Relaxed surfaces of NiIr3Si2 (P-4m2)

Miller indices refer to the conventional cell with roughly a = 3.9 Å, c = 5.6 Å. A slab's termination, or an adsorbate's site, needn't be the most stable one. Unless it was free, the lattice is the bulk crystal's, which may come from another functional.

A (100) slab (6 Ir, 2 Ni and 4 Si atoms), relaxed in r2SCAN with the first 6 atoms held:
12
Lattice="3.9131 0 0 0 5.553 0 0 0 20.1896" pbc="T T F"
Ir 1.957 2.661 5.861
Si 0 4.147 5.928
Ir 1.957 0.03 5.969
Ni 0 0 7.867
Si 1.957 1.377 7.867
Ir 0 2.777 7.867
Ir 1.957 0.004 9.806
Ir 1.957 2.787 9.787
Si 0 4.181 9.81
Ni 0 0.091 11.62
Si 1.957 1.446 11.729
Ir 0 2.844 11.774

A (100) slab (6 Ir, 2 Ni and 4 Si atoms), relaxed in r2SCAN with the first 6 atoms held:
12
Lattice="3.9131 0 0 0 5.553 0 0 0 20.1896" pbc="T T F"
Si 1.957 1.431 5.934
Ir 0 2.836 5.894
Ni 0 0.077 6.051
Ir 1.957 0 7.867
Ir 1.957 2.777 7.867
Si 0 4.176 7.867
Si 1.957 1.387 9.777
Ir 0 2.786 9.821
Ni 0 5.536 9.808
Ir 1.957 0.04 11.688
Ir 1.957 2.659 11.811
Si 0 4.152 11.759

A (100) slab with CO added as an adsorbate (1 C, 12 Ir, 4 Ni, 1 O and 8 Si atoms), relaxed in r2SCAN with the first 12 atoms held:
26
Lattice="3.9131 5.553 0 -3.9131 5.553 0 0 0 20.1896" pbc="T T F"
Ir 0 2.836 5.894
Si -1.957 6.984 5.934
Si 1.957 6.984 5.934
Ir 0 8.389 5.894
Ni 0 0.077 6.051
Ni 0 5.63 6.051
Ir -1.957 2.777 7.867
Ir 1.957 2.777 7.867
Si 0 4.176 7.867
Ir -1.957 5.553 7.867
Ir 1.957 5.553 7.867
Si 0 9.729 7.867
Ir -0.006 2.781 9.817
Ni 0.016 5.545 9.799
Ni 3.901 5.545 9.799
Si -1.955 6.947 9.792
Si 1.958 6.93 9.776
Ir 0.009 8.334 9.817
Ir -1.953 5.519 11.708
Ir 1.959 5.573 11.693
Si 0.005 4.159 11.774
Ir 1.959 8.24 11.778
Ir -1.953 8.311 11.83
Si 0.001 9.712 11.775
C -1.949 6.838 13.187
O -1.945 6.825 14.363

A (100) slab with CO added as an adsorbate (1 C, 12 Ir, 4 Ni, 1 O and 8 Si atoms), relaxed in r2SCAN with the first 12 atoms held:
26
Lattice="3.9131 5.553 0 -3.9131 5.553 0 0 0 20.1896" pbc="T T F"
Si 0 4.147 5.928
Ir -1.957 8.214 5.861
Ir 1.957 8.214 5.861
Si 0 9.7 5.928
Ir -1.957 5.583 5.969
Ir 1.957 5.583 5.969
Ni 0 0 7.867
Ir 0 2.777 7.867
Ni 0 5.553 7.867
Si -1.957 6.93 7.867
Si 1.957 6.93 7.867
Ir 0 8.33 7.867
Ir -1.94 2.785 9.798
Ir 1.94 2.785 9.798
Si 0 4.189 9.826
Ir -1.965 5.549 9.794
Ir 1.965 5.549 9.794
Si 0 9.714 9.805
Ni 0 5.734 11.57
Si -1.993 6.961 11.733
Si 1.993 6.961 11.733
Ni 0 11.1 11.719
Ir 0 2.804 11.781
Ir 0 8.341 11.829
C 0.001 9.805 13.153
O 0.001 10.004 14.304

A (100) slab with CO added as an adsorbate (1 C, 12 Ir, 4 Ni, 1 O and 8 Si atoms), relaxed in r2SCAN with the first 12 atoms held:
26
Lattice="3.9131 5.553 0 -3.9131 5.553 0 0 0 20.1896" pbc="T T F"
Si 0 4.147 5.928
Ir -1.957 8.214 5.861
Ir 1.957 8.214 5.861
Si 0 9.7 5.928
Ir -1.957 5.583 5.969
Ir 1.957 5.583 5.969
Ni 0 0 7.867
Ir 0 2.777 7.867
Ni 0 5.553 7.867
Si -1.957 6.93 7.867
Si 1.957 6.93 7.867
Ir 0 8.33 7.867
Ir -1.937 2.791 9.799
Ir 1.935 2.791 9.8
Si 0 4.184 9.831
Ir -1.957 5.555 9.809
Ir 1.956 5.556 9.808
Si -0.001 9.733 9.787
Ni 0 0.037 11.621
Ni 0.001 5.66 11.642
Si -1.913 6.988 11.724
Si 1.915 6.989 11.723
Ir 0 8.432 11.768
Ir 0.002 2.746 11.909
C -0.023 3.111 13.731
O -0.035 3.39 14.846
